Relaxed point defects in Sc2TiO5 (Cmc21)

Each is one defect in a periodic cell, named by the atoms that it adds and removes. Nearby atoms may have rearranged, and its site needn't be the most stable one. Unless it was free, the lattice is the bulk crystal's, which may come from another functional.

In in place of one Ti atom (InO50Sc20Ti9, charge -1), relaxed in r2SCAN:
80
Lattice="0 -10.1408 0 0 0 10.2424 -9.6099 -5.0704 0" pbc="T T T"
Sc -7.684 -8.752 0.017
Sc -3.853 -8.742 0.009
O -9.605 -8.145 0
Sc -5.749 -3.672 0.007
Sc -1.918 -3.683 0.017
Ti -9.601 -6.423 1.244
O -9.606 -12.005 1.347
Ti -7.677 -11.507 1.271
Ti -3.827 -11.494 1.265
Ti -5.765 -6.423 1.266
Ti -1.916 -6.439 1.271
O -5.751 -12.01 1.367
O -7.685 -6.936 1.364
O -3.85 -6.939 1.367
O -1.916 -1.865 1.365
O -9.601 -14.831 1.826
O -7.688 -9.772 1.882
O -3.852 -9.76 1.878
O -5.745 -4.688 1.879
O -1.911 -4.703 1.882
O -7.671 -12.468 3.104
O -9.606 -7.427 3.095
O -5.777 -7.381 3.11
O -1.932 -7.398 3.103
O -3.826 -2.312 3.111
Sc -9.607 -13.265 3.195
Sc -7.689 -8.178 3.202
Sc -3.858 -8.164 3.203
Sc -5.746 -3.094 3.202
Sc -1.914 -3.108 3.202
O -0.001 -9.673 4.502
O -1.963 -4.529 4.65
O -7.637 -9.6 4.65
O -3.871 -9.582 4.659
O -5.742 -4.512 4.657
O -9.606 -12.094 5.016
O -5.731 -12.139 5.041
O -3.872 -7.067 5.04
Sc -7.664 -11.532 5.112
Sc -3.822 -11.517 5.123
O -7.684 -7.115 5.072
Sc -9.605 -6.468 5.101
Sc -1.938 -6.46 5.111
Sc -5.78 -6.446 5.125
O -1.917 -2.045 5.073
In -9.606 -13.847 6.424
Ti -7.683 -8.794 6.373
Ti -3.869 -8.772 6.38
Ti -5.732 -3.701 6.377
Ti -1.912 -3.723 6.373
O -7.547 -13.252 6.507
O -9.606 -8.37 6.474
O -5.771 -8.234 6.49
O -2.055 -8.182 6.507
O -3.832 -3.163 6.489
O -7.645 -10.519 6.991
O -3.837 -10.511 6.996
O -9.601 -5.671 6.986
O -5.759 -5.44 6.996
O -1.954 -5.449 6.99
O -5.718 -12.88 8.289
O -9.606 -12.794 8.33
Sc -7.64 -12.086 8.342
Sc -3.816 -12.099 8.331
O -7.677 -7.868 8.256
O -3.882 -7.81 8.288
Sc -9.605 -7.091 8.318
Sc -5.785 -7.027 8.332
Sc -1.96 -7.015 8.342
O -1.922 -2.798 8.254
O -7.632 -10.681 9.792
O -3.821 -10.678 9.783
O -9.607 -5.631 9.761
O -5.778 -5.607 9.784
O -1.966 -5.611 9.792
Sc -9.606 -13.82 10.224
O -7.672 -13.192 10.22
O -5.772 -8.109 10.231
O -1.929 -8.121 10.221
O -3.828 -3.038 10.231

In in place of one Ti atom (InO50Sc20Ti9, charge +1), loosely relaxed in r2SCAN:
80
Lattice="0 -10.1408 0 0 0 10.2424 -9.6099 -5.0704 0" pbc="T T T"
Sc -7.644 -8.727 0.02
O -9.569 -8.089 0.007
O -1.907 -8.061 0.022
Sc -1.89 -3.622 0.04
O -3.814 -3.024 0.003
Sc -9.587 -13.78 0.068
Ti -5.738 -6.411 1.248
Ti -7.644 -11.479 1.3
Ti -3.812 -11.5 1.26
Ti -9.577 -6.417 1.279
Ti -1.946 -6.405 1.313
O -9.605 -11.998 1.413
O -5.745 -11.997 1.379
O -7.654 -6.935 1.367
O -3.844 -6.938 1.374
O -1.889 -1.85 1.379
O -3.799 -9.749 1.847
O -7.651 -9.75 1.9
O -5.738 -4.691 1.865
O -1.875 -4.668 1.892
O -9.544 -14.826 1.978
O -7.68 -12.486 3.13
O -9.605 -7.358 3.133
O -5.75 -7.371 3.129
O -1.951 -7.317 3.098
O -3.814 -2.321 3.103
Sc -3.868 -8.196 3.194
Sc -7.677 -8.144 3.217
Sc -0.044 -8.118 3.183
Sc -5.744 -3.112 3.195
Sc -1.902 -3.106 3.204
O -4.19 -9.644 4.595
O -1.926 -4.551 4.643
O -7.7 -9.571 4.667
O -1.086 -9.539 4.666
O -5.747 -4.531 4.659
O -9.56 -12.197 5.053
O -5.724 -12.18 5.051
Sc -3.838 -11.553 5.089
Sc -7.625 -11.512 5.109
O -3.822 -7.146 5.123
O -7.707 -7.037 5.062
Sc -5.765 -6.456 5.113
Sc -1.909 -6.465 5.057
O -1.934 -2.113 5.115
Sc -0.065 -1.424 5.158
O -1.857 -8.779 5.755
Ti -4.017 -8.865 6.283
Ti -7.733 -8.783 6.385
Ti -5.699 -3.729 6.386
Ti -1.919 -3.749 6.379
O -7.504 -13.233 6.53
O -5.806 -8.275 6.483
O -3.808 -3.225 6.501
O -0.007 -3.21 6.462
In -9.488 -13.787 6.573
O -9.474 -5.617 6.942
O -1.878 -5.543 6.939
O -3.851 -10.56 6.953
O -7.685 -10.5 7.001
O -5.727 -5.466 6.991
O -3.712 -7.87 8.097
O -5.697 -12.873 8.295
Sc -3.792 -12.111 8.331
O -7.663 -7.823 8.254
Sc -5.724 -7.048 8.313
O -1.883 -2.799 8.252
Sc -7.593 -12.047 8.377
O -0.027 -7.673 8.372
Sc -9.575 -7.032 8.353
Sc -1.933 -6.889 8.459
O -7.643 -10.661 9.818
O -3.778 -10.687 9.767
O -5.727 -5.617 9.764
O -2.023 -5.543 9.823
O -0.015 -0.502 9.815
O -7.663 -13.173 10.223
Sc -3.798 -8.769 10.232
O -5.708 -8.121 10.162
Sc -5.735 -3.675 10.241

In in place of one Ti atom (InO50Sc20Ti9, charge +3), loosely relaxed in r2SCAN:
80
Lattice="0 -10.1408 0 0 0 10.2424 -9.6099 -5.0704 0" pbc="T T T"
Sc -9.585 -13.774 0.048
Sc -3.802 -8.757 0.002
Sc -7.63 -8.726 0.011
O -9.556 -8.065 0.013
O -1.906 -8.033 0.028
Sc -1.88 -3.592 0.064
Ti -3.822 -11.482 1.248
Ti -5.73 -6.401 1.249
Ti -7.61 -11.463 1.252
Ti -9.537 -6.413 1.278
Ti -1.969 -6.382 1.288
O -9.591 -11.962 1.373
O -5.736 -11.995 1.37
O -7.638 -6.932 1.38
O -3.826 -6.918 1.376
O -1.873 -1.823 1.38
O -7.606 -9.748 1.877
O -3.781 -9.739 1.857
O -5.746 -4.679 1.86
O -1.895 -4.646 1.937
O -9.56 -14.808 1.983
Sc -9.599 -13.121 3.051
O -7.686 -12.457 3.13
O -9.562 -7.366 3.149
O -5.7 -7.353 3.131
O -1.923 -7.316 3.085
Sc -1.902 -3.024 3.133
O -3.827 -2.288 3.128
Sc -7.606 -8.187 3.202
Sc -3.846 -8.207 3.196
Sc -5.75 -3.121 3.186
O -4.349 -9.579 4.617
O -1.627 -10.179 4.724
O -7.796 -9.609 4.679
O -5.659 -4.53 4.66
O -1.875 -4.248 4.755
Sc -1.9 -6.253 4.9
O -5.803 -12.195 5.056
Sc -7.696 -11.558 5.116
Sc -3.998 -11.48 5.058
O -0.083 -7.277 5.05
O -7.576 -7.103 5.061
Sc -5.667 -6.448 5.112
O -1.926 -1.612 5.076
O -3.679 -7.151 5.168
Sc -9.465 -6.664 5.176
O -1.906 -9.282 5.75
Ti -4.058 -8.854 6.333
Ti -7.697 -8.835 6.406
Ti -5.698 -3.728 6.394
O -7.53 -13.276 6.523
O -5.811 -8.263 6.516
O -3.753 -3.156 6.472
O -0.01 -3.202 6.478
In -9.526 -13.818 6.589
Ti -1.926 -3.795 6.591
O -9.368 -5.64 6.866
O -1.879 -5.564 6.918
O -3.972 -10.554 6.96
O -7.697 -10.541 7
O -5.675 -5.459 6.988
O -3.705 -7.875 8.105
O -5.688 -12.891 8.269
Sc -3.813 -12.082 8.335
O -7.659 -7.834 8.255
O -0.059 -7.692 8.349
Sc -5.728 -7.029 8.329
O -1.866 -2.766 8.28
Sc -7.589 -12.082 8.37
Sc -9.531 -7.002 8.365
Sc -1.947 -6.894 8.486
O -7.621 -10.66 9.787
O -3.784 -10.669 9.771
O -9.582 -5.56 9.812
O -5.708 -5.609 9.767
O -2.011 -5.508 9.822
O -7.66 -13.173 10.207
O -5.702 -8.102 10.172
Sc -5.723 -3.676 10.238
O -3.804 -3.003 10.241

In in place of one Ti atom (InO50Sc20Ti9, atomic moments summing to 0.9 μB), relaxed in r2SCAN:
80
Lattice="0 -10.1408 0 0 0 10.2424 -9.6099 -5.0704 0" pbc="T T T"
Sc -9.603 -13.799 0.005
Sc -7.677 -8.753 0.005
Sc -3.852 -8.754 0.004
Sc -5.745 -3.684 0.004
Sc -1.921 -3.682 0.005
O -9.604 -12.007 1.342
Ti -7.648 -11.502 1.255
Ti -3.822 -11.499 1.263
Ti -9.598 -6.47 1.258
Ti -5.767 -6.427 1.264
Ti -1.943 -6.432 1.255
O -5.745 -12.011 1.361
O -7.688 -6.951 1.367
O -3.852 -6.942 1.362
O -1.907 -1.88 1.367
O -9.601 -14.85 1.92
O -7.68 -9.772 1.868
O -3.846 -9.766 1.877
O -5.75 -4.694 1.877
O -1.917 -4.701 1.868
Sc -9.604 -13.171 3.145
O -7.667 -12.441 3.104
O -9.604 -7.443 3.096
O -5.769 -7.394 3.109
O -1.932 -7.371 3.104
O -3.829 -2.323 3.109
Sc -7.671 -8.199 3.197
Sc -3.853 -8.173 3.199
Sc -5.746 -3.104 3.2
Sc -1.927 -3.128 3.196
O -9.605 -14.783 4.403
O -7.671 -9.614 4.655
O -3.858 -9.588 4.657
O -5.746 -4.519 4.657
O -1.928 -4.543 4.655
O -9.604 -12.179 5.024
O -5.728 -12.149 5.049
O -3.869 -7.075 5.047
Sc -7.643 -11.542 5.116
Sc -3.822 -11.523 5.119
O -7.678 -7.132 5.068
Sc -9.604 -6.571 5.106
Sc -5.777 -6.454 5.119
Sc -1.955 -6.471 5.116
O -1.921 -2.061 5.069
In -9.605 -13.825 6.449
Ti -7.678 -8.805 6.383
Ti -3.872 -8.787 6.381
Ti -5.728 -3.718 6.38
Ti -1.922 -3.735 6.381
O -7.555 -13.271 6.502
O -9.604 -8.341 6.48
O -5.773 -8.253 6.489
O -2.044 -8.198 6.502
O -3.824 -3.183 6.49
O -9.606 -5.643 6.918
O -7.655 -10.531 6.992
O -3.839 -10.522 6.992
O -5.76 -5.453 6.992
O -1.943 -5.46 6.992
O -7.688 -7.852 8.25
O -5.719 -12.891 8.281
O -9.603 -12.814 8.349
Sc -7.628 -12.095 8.345
Sc -3.818 -12.103 8.33
O -3.877 -7.82 8.281
Sc -9.603 -7.059 8.327
Sc -5.779 -7.033 8.33
Sc -1.967 -7.024 8.345
O -1.908 -2.78 8.25
O -7.629 -10.681 9.78
O -3.811 -10.687 9.783
O -9.6 -5.607 9.795
O -5.779 -5.617 9.783
O -1.964 -5.61 9.781
O -7.667 -13.191 10.226
O -9.603 -8.116 10.234
O -5.771 -8.116 10.224
O -1.928 -8.121 10.227
O -3.826 -3.045 10.224

In in place of one Ti atom (InO50Sc20Ti9, charge +2, atomic moments summing to 0.9 μB), loosely relaxed in r2SCAN:
80
Lattice="0 -10.1408 0 0 0 10.2424 -9.6099 -5.0704 0" pbc="T T T"
Sc -7.636 -8.712 0.016
O -9.564 -8.069 0.006
O -1.906 -8.043 0.014
Sc -5.724 -3.667 0.002
Sc -1.883 -3.613 0.045
O -3.802 -3.011 0.003
Sc -9.587 -13.767 0.051
Ti -7.61 -11.459 1.275
Ti -3.803 -11.49 1.253
Ti -9.562 -6.416 1.272
Ti -5.733 -6.4 1.255
Ti -1.963 -6.393 1.302
O -9.59 -11.975 1.393
O -5.734 -11.99 1.373
O -7.646 -6.925 1.374
O -3.835 -6.928 1.385
O -1.875 -1.839 1.378
O -7.626 -9.739 1.888
O -3.787 -9.743 1.85
O -5.735 -4.679 1.869
O -1.875 -4.663 1.897
O -9.56 -14.812 1.98
Sc -9.602 -13.141 3.088
O -7.669 -12.455 3.131
O -9.581 -7.362 3.128
O -5.725 -7.362 3.136
O -1.927 -7.338 3.098
O -3.813 -2.301 3.104
Sc -7.644 -8.16 3.209
Sc -3.86 -8.216 3.199
Sc -5.731 -3.104 3.196
Sc -1.9 -3.079 3.188
O -4.282 -9.624 4.621
O -1.909 -4.51 4.64
O -1.499 -9.657 4.708
O -7.749 -9.597 4.67
O -5.714 -4.526 4.659
Sc -1.899 -6.398 5.01
O -9.609 -12.351 5.06
O -5.731 -12.175 5.059
Sc -7.637 -11.542 5.115
Sc -3.846 -11.529 5.078
O -7.658 -7.067 5.059
Sc -5.732 -6.448 5.111
O -1.924 -2.075 5.105
O -3.764 -7.17 5.157
Sc -9.607 -6.612 5.156
O -1.922 -8.998 5.837
Ti -4.088 -8.859 6.319
Ti -7.73 -8.812 6.389
Ti -5.684 -3.725 6.39
Ti -1.93 -3.734 6.406
O -7.49 -13.239 6.538
O -9.607 -8.283 6.458
O -5.836 -8.263 6.507
O -3.795 -3.211 6.497
In -9.454 -13.804 6.616
O -9.489 -5.625 6.879
O -1.864 -5.532 6.918
O -3.855 -10.557 6.959
O -7.694 -10.522 6.998
O -5.712 -5.461 6.989
O -3.721 -7.862 8.098
O -1.87 -2.796 8.244
O -5.682 -12.872 8.293
Sc -3.787 -12.101 8.337
O -7.672 -7.816 8.258
Sc -5.736 -7.025 8.328
Sc -7.573 -12.049 8.384
O -0.036 -7.664 8.364
Sc -9.567 -7.019 8.356
Sc -1.947 -6.872 8.455
O -3.768 -10.676 9.767
O -7.614 -10.646 9.805
O -9.597 -5.558 9.804
O -5.72 -5.605 9.773
O -2.035 -5.53 9.821
O -7.659 -13.164 10.219
Sc -3.797 -8.759 10.233
O -5.703 -8.104 10.169

In in place of one Ti atom (InO50Sc20Ti9, charge +3), loosely relaxed in HSE06:
80
Lattice="0 -10.1408 0 0 0 10.2424 -9.6099 -5.0704 0" pbc="T T T"
Sc -9.579 -13.777 0.043
Sc -3.809 -8.769 0.004
Sc -7.634 -8.733 0.007
O -9.558 -8.066 0.006
O -1.909 -8.043 0.018
Sc -1.881 -3.6 0.054
Ti -5.733 -6.408 1.249
Ti -7.612 -11.467 1.252
Ti -3.824 -11.485 1.253
Ti -9.535 -6.413 1.269
Ti -1.968 -6.394 1.277
O -9.593 -11.983 1.37
O -5.734 -12.013 1.381
O -7.646 -6.946 1.384
O -3.823 -6.93 1.368
O -1.876 -1.846 1.38
O -7.618 -9.766 1.872
O -3.789 -9.757 1.855
O -5.747 -4.701 1.857
O -1.902 -4.668 1.928
O -9.559 -14.821 1.97
Sc -9.607 -13.136 3.052
O -7.693 -12.478 3.124
O -5.702 -7.374 3.124
O -1.923 -7.315 3.077
Sc -1.9 -3.054 3.104
O -3.82 -2.319 3.148
Sc -7.612 -8.2 3.201
Sc -3.844 -8.212 3.196
O -9.569 -7.388 3.156
Sc -5.756 -3.137 3.186
O -4.276 -9.589 4.629
O -7.783 -9.614 4.689
O -5.682 -4.533 4.671
O -1.546 -9.973 4.774
O -1.871 -4.218 4.777
Sc -1.906 -6.263 4.892
O -5.82 -12.205 5.041
O -0.08 -7.286 5.038
O -7.582 -7.115 5.048
O -1.906 -1.217 4.951
Sc -7.708 -11.568 5.11
Sc -4.02 -11.5 5.075
O -3.695 -7.133 5.134
Sc -5.671 -6.458 5.108
Sc -9.46 -6.672 5.185
O -1.924 -9.214 5.922
Ti -4.049 -8.879 6.345
Ti -7.688 -8.843 6.4
Ti -5.709 -3.734 6.39
O -7.525 -13.269 6.531
O -5.807 -8.256 6.509
O -0.032 -3.194 6.476
O -3.727 -3.123 6.453
In -9.519 -13.825 6.604
Ti -1.926 -3.829 6.606
O -9.326 -5.646 6.86
O -1.891 -5.584 6.908
O -4.064 -10.559 6.973
O -7.714 -10.533 6.994
O -5.659 -5.449 6.984
O -3.71 -7.877 8.108
O -7.665 -7.843 8.25
O -5.682 -12.905 8.266
Sc -3.816 -12.089 8.341
Sc -5.736 -7.033 8.326
O -1.869 -2.779 8.278
Sc -7.581 -12.079 8.37
O -0.05 -7.686 8.353
Sc -9.53 -7 8.354
Sc -1.942 -6.909 8.488
O -7.616 -10.671 9.799
O -3.772 -10.686 9.786
O -9.589 -5.569 9.818
O -5.716 -5.623 9.777
O -1.982 -5.523 9.823
O -7.655 -13.176 10.199
O -5.705 -8.109 10.165
Sc -5.722 -3.687 10.239
O -3.805 -3.012 10.239

In in place of one Ti atom (InO50Sc20Ti9, charge +2, atomic moments summing to 0.9 μB), loosely relaxed in HSE06:
80
Lattice="0 -10.1408 0 0 0 10.2424 -9.6099 -5.0704 0" pbc="T T T"
Sc -9.587 -13.759 0.049
Sc -7.637 -8.705 0.014
O -9.564 -8.058 0.001
O -1.909 -8.039 0.007
Sc -5.72 -3.661 0.002
Sc -1.883 -3.606 0.042
O -3.8 -3.002 0.002
Ti -3.802 -11.481 1.253
Ti -7.604 -11.448 1.27
Ti -9.562 -6.405 1.269
Ti -5.733 -6.39 1.255
Ti -1.966 -6.384 1.3
O -9.587 -11.978 1.391
O -5.733 -11.994 1.376
O -7.647 -6.928 1.38
O -3.836 -6.927 1.388
O -1.875 -1.841 1.384
O -3.79 -9.745 1.847
O -7.622 -9.744 1.882
O -5.735 -4.683 1.865
O -1.888 -4.669 1.889
O -9.561 -14.81 1.969
Sc -9.596 -13.132 3.076
O -7.662 -12.456 3.13
O -9.581 -7.364 3.131
O -5.729 -7.364 3.136
O -1.926 -7.336 3.095
O -3.808 -2.301 3.105
Sc -7.643 -8.168 3.211
Sc -3.865 -8.213 3.2
Sc -5.724 -3.104 3.197
Sc -1.902 -3.089 3.188
O -4.27 -9.622 4.632
O -1.911 -4.52 4.641
O -7.747 -9.601 4.68
O -1.525 -9.638 4.734
O -5.72 -4.525 4.667
Sc -1.896 -6.404 5.007
O -9.604 -12.373 5.057
O -5.728 -12.18 5.052
Sc -7.633 -11.548 5.114
Sc -3.847 -11.534 5.082
O -3.765 -7.177 5.149
O -7.655 -7.082 5.058
Sc -5.73 -6.451 5.109
O -1.928 -2.103 5.107
Sc -9.606 -6.648 5.163
O -1.915 -9.014 5.835
Ti -4.104 -8.865 6.319
Ti -7.73 -8.822 6.387
Ti -5.679 -3.727 6.387
Ti -1.939 -3.744 6.394
O -7.479 -13.232 6.543
O -9.606 -8.296 6.465
O -5.838 -8.262 6.513
O -3.797 -3.21 6.502
In -9.435 -13.813 6.622
O -9.494 -5.628 6.862
O -1.878 -5.532 6.909
O -3.881 -10.553 6.956
O -7.678 -10.517 6.993
O -5.713 -5.454 6.981
O -3.722 -7.852 8.099
O -1.874 -2.784 8.24
O -5.68 -12.868 8.297
Sc -3.79 -12.094 8.341
O -7.672 -7.806 8.258
Sc -5.734 -7.017 8.331
Sc -7.566 -12.04 8.385
O -0.039 -7.668 8.356
Sc -9.568 -7.015 8.355
Sc -1.949 -6.863 8.459
O -3.771 -10.674 9.78
O -7.608 -10.644 9.813
O -9.594 -5.557 9.813
O -5.725 -5.604 9.784
O -2.02 -5.527 9.83
O -7.655 -13.155 10.208
Sc -3.803 -8.753 10.236
O -5.706 -8.096 10.164

In in place of one Ti atom (InO50Sc20Ti9, charge +1), loosely relaxed in HSE06:
80
Lattice="0 -10.1408 0 0 0 10.2424 -9.6099 -5.0704 0" pbc="T T T"
Sc -7.647 -8.723 0.02
O -9.571 -8.086 0.001
O -1.909 -8.054 0.015
Sc -5.734 -3.669 0.001
Sc -1.894 -3.618 0.039
O -3.815 -3.014 0
Sc -9.587 -13.777 0.064
Ti -5.741 -6.402 1.249
Ti -7.641 -11.472 1.296
Ti -3.812 -11.491 1.259
Ti -9.579 -6.412 1.276
Ti -1.946 -6.398 1.312
O -9.605 -12.006 1.413
O -5.745 -12.001 1.384
O -7.657 -6.942 1.372
O -3.846 -6.936 1.38
O -1.891 -1.858 1.382
O -3.805 -9.751 1.845
O -7.651 -9.758 1.898
O -5.739 -4.694 1.861
O -1.88 -4.676 1.891
O -9.55 -14.828 1.964
O -7.677 -12.486 3.129
O -9.606 -7.364 3.134
O -5.75 -7.37 3.132
O -1.948 -7.315 3.096
O -3.815 -2.321 3.105
Sc -3.869 -8.194 3.195
Sc -7.677 -8.148 3.221
Sc -0.043 -8.12 3.177
Sc -5.743 -3.112 3.197
Sc -1.907 -3.111 3.204
O -4.182 -9.639 4.603
O -7.699 -9.572 4.677
O -1.085 -9.539 4.67
O -1.929 -4.553 4.651
O -5.749 -4.526 4.667
O -9.555 -12.207 5.045
O -5.719 -12.182 5.048
Sc -3.835 -11.553 5.089
Sc -7.622 -11.517 5.109
O -3.822 -7.149 5.117
O -7.705 -7.049 5.062
Sc -5.766 -6.454 5.116
Sc -1.906 -6.47 5.051
O -1.936 -2.126 5.111
Sc -0.066 -1.446 5.167
O -1.836 -8.793 5.744
Ti -4.022 -8.865 6.278
Ti -7.732 -8.793 6.384
Ti -1.926 -3.757 6.376
Ti -5.697 -3.727 6.384
O -7.496 -13.226 6.535
O -5.803 -8.27 6.49
O -3.81 -3.218 6.506
O -0.009 -3.224 6.468
In -9.475 -13.799 6.572
O -3.859 -10.55 6.945
O -9.47 -5.629 6.932
O -1.885 -5.541 6.932
O -7.678 -10.496 6.998
O -5.724 -5.454 6.988
O -3.711 -7.857 8.097
O -5.695 -12.869 8.296
Sc -3.794 -12.103 8.334
O -7.664 -7.821 8.254
Sc -9.576 -7.032 8.35
Sc -5.729 -7.039 8.316
O -1.888 -2.794 8.251
Sc -7.589 -12.041 8.379
O -0.028 -7.675 8.359
Sc -1.932 -6.882 8.462
O -7.642 -10.661 9.826
O -3.786 -10.684 9.778
O -5.731 -5.615 9.776
O -2.012 -5.544 9.832
O -0.009 -0.505 9.823
O -7.663 -13.166 10.215
Sc -3.802 -8.763 10.235
O -5.71 -8.113 10.16

In in place of one Ti atom (InO50Sc20Ti9, atomic moments summing to 0.9 μB), loosely relaxed in HSE06:
80
Lattice="0 -10.1408 0 0 0 10.2424 -9.6099 -5.0704 0" pbc="T T T"
Sc -9.605 -13.79 0.007
Sc -7.683 -8.738 0.006
Sc -3.859 -8.743 0.007
Sc -5.742 -3.673 0.007
Sc -1.918 -3.667 0.006
O -9.605 -11.998 1.346
Ti -7.645 -11.489 1.253
Ti -3.821 -11.484 1.262
Ti -9.601 -6.432 1.252
Ti -5.771 -6.414 1.261
Ti -1.948 -6.419 1.252
O -5.745 -12.009 1.367
O -7.694 -6.94 1.373
O -3.855 -6.938 1.367
O -1.907 -1.87 1.373
O -9.604 -14.836 1.897
O -7.678 -9.77 1.862
O -3.85 -9.764 1.873
O -5.751 -4.693 1.873
O -1.922 -4.699 1.862
Sc -9.605 -13.158 3.124
O -7.665 -12.439 3.104
O -9.605 -7.444 3.104
O -5.772 -7.389 3.109
O -1.934 -7.369 3.103
O -3.828 -2.319 3.109
Sc -7.673 -8.199 3.196
Sc -3.858 -8.17 3.201
Sc -5.742 -3.1 3.201
Sc -1.928 -3.128 3.196
O -9.602 -14.826 4.347
O -7.679 -9.615 4.661
O -3.848 -9.582 4.668
O -5.753 -4.509 4.668
O -1.923 -4.545 4.662
O -9.605 -12.228 5.023
O -5.732 -12.144 5.047
O -3.869 -7.073 5.045
Sc -7.648 -11.546 5.117
Sc -3.823 -11.521 5.119
O -7.672 -7.143 5.068
Sc -9.605 -6.612 5.124
Sc -5.776 -6.45 5.12
Sc -1.953 -6.477 5.117
O -1.928 -2.072 5.068
Ti -7.673 -8.811 6.378
Ti -3.871 -8.783 6.381
Ti -5.731 -3.713 6.381
Ti -1.93 -3.74 6.378
In -9.606 -13.816 6.493
O -7.549 -13.259 6.516
O -9.605 -8.34 6.48
O -5.773 -8.247 6.494
O -2.052 -8.188 6.516
O -3.827 -3.177 6.495
O -9.606 -5.638 6.89
O -7.659 -10.524 6.986
O -3.842 -10.509 6.988
O -1.943 -5.453 6.985
O -5.76 -5.439 6.989
O -7.69 -7.843 8.246
O -1.91 -2.77 8.246
O -5.717 -12.879 8.285
Sc -3.817 -12.093 8.333
O -3.884 -7.81 8.285
Sc -9.605 -7.048 8.321
Sc -5.782 -7.022 8.333
O -9.605 -12.786 8.357
Sc -7.624 -12.078 8.354
Sc -1.976 -7.008 8.353
O -7.622 -10.671 9.792
O -3.815 -10.68 9.792
O -9.602 -5.601 9.79
O -5.78 -5.609 9.791
O -1.972 -5.6 9.792
O -7.667 -13.177 10.224
O -9.605 -8.103 10.222
O -5.776 -8.1 10.223
O -1.933 -8.107 10.224
O -3.824 -3.03 10.223

In in place of one Ti atom (InO50Sc20Ti9, charge -1), loosely relaxed in HSE06:
80
Lattice="0 -10.1408 0 0 0 10.2424 -9.6099 -5.0704 0" pbc="T T T"
Sc -7.683 -8.754 0.015
Sc -3.854 -8.742 0.007
Sc -5.747 -3.671 0.007
Sc -1.918 -3.685 0.015
Ti -9.602 -6.421 1.243
Ti -7.678 -11.504 1.267
Ti -3.827 -11.489 1.261
Ti -5.766 -6.419 1.262
Ti -1.915 -6.433 1.267
O -9.606 -12.013 1.352
O -5.752 -12.017 1.37
O -7.686 -6.943 1.367
O -3.851 -6.947 1.37
O -1.917 -1.873 1.368
O -9.603 -14.838 1.819
O -7.689 -9.78 1.877
O -3.853 -9.766 1.873
O -5.746 -4.696 1.873
O -1.912 -4.708 1.878
O -7.669 -12.472 3.102
O -9.605 -7.431 3.097
O -5.776 -7.384 3.108
O -1.932 -7.402 3.101
O -3.825 -2.313 3.109
Sc -9.606 -13.273 3.2
Sc -7.688 -8.183 3.205
Sc -3.857 -8.168 3.205
Sc -5.745 -3.097 3.204
Sc -1.913 -3.113 3.206
O 0.001 -9.676 4.503
O -7.64 -9.599 4.659
O -3.865 -9.58 4.667
O -5.744 -4.509 4.667
O -1.962 -4.529 4.659
O -9.605 -12.095 5.014
O -5.727 -12.142 5.039
O -3.874 -7.07 5.037
Sc -7.662 -11.534 5.113
Sc -3.82 -11.518 5.124
O -7.684 -7.121 5.07
Sc -9.606 -6.468 5.11
Sc -1.939 -6.464 5.112
Sc -5.781 -6.447 5.125
O -1.917 -2.05 5.072
In -9.606 -13.853 6.423
Ti -7.687 -8.796 6.371
Ti -3.866 -8.771 6.377
Ti -5.735 -3.699 6.376
Ti -1.913 -3.725 6.372
O -7.542 -13.244 6.511
O -9.606 -8.368 6.478
O -5.77 -8.229 6.493
O -2.06 -8.174 6.511
O -3.833 -3.158 6.493
O -7.649 -10.51 6.986
O -3.839 -10.501 6.992
O -9.602 -5.672 6.986
O -5.759 -5.43 6.991
O -1.95 -5.44 6.985
O -5.719 -12.874 8.289
O -9.606 -12.793 8.328
Sc -7.641 -12.081 8.341
Sc -3.816 -12.094 8.331
O -7.678 -7.864 8.255
O -3.884 -7.805 8.288
Sc -9.605 -7.083 8.312
Sc -5.785 -7.023 8.332
Sc -1.96 -7.01 8.34
O -1.923 -2.793 8.255
O -7.635 -10.685 9.798
O -3.82 -10.681 9.789
O -9.607 -5.634 9.769
O -5.778 -5.609 9.79
O -1.963 -5.614 9.797
Sc -9.606 -13.818 10.224
O -7.671 -13.187 10.216
O -9.605 -8.139 10.234
O -5.773 -8.104 10.227
O -1.93 -8.115 10.217
O -3.827 -3.033 10.228
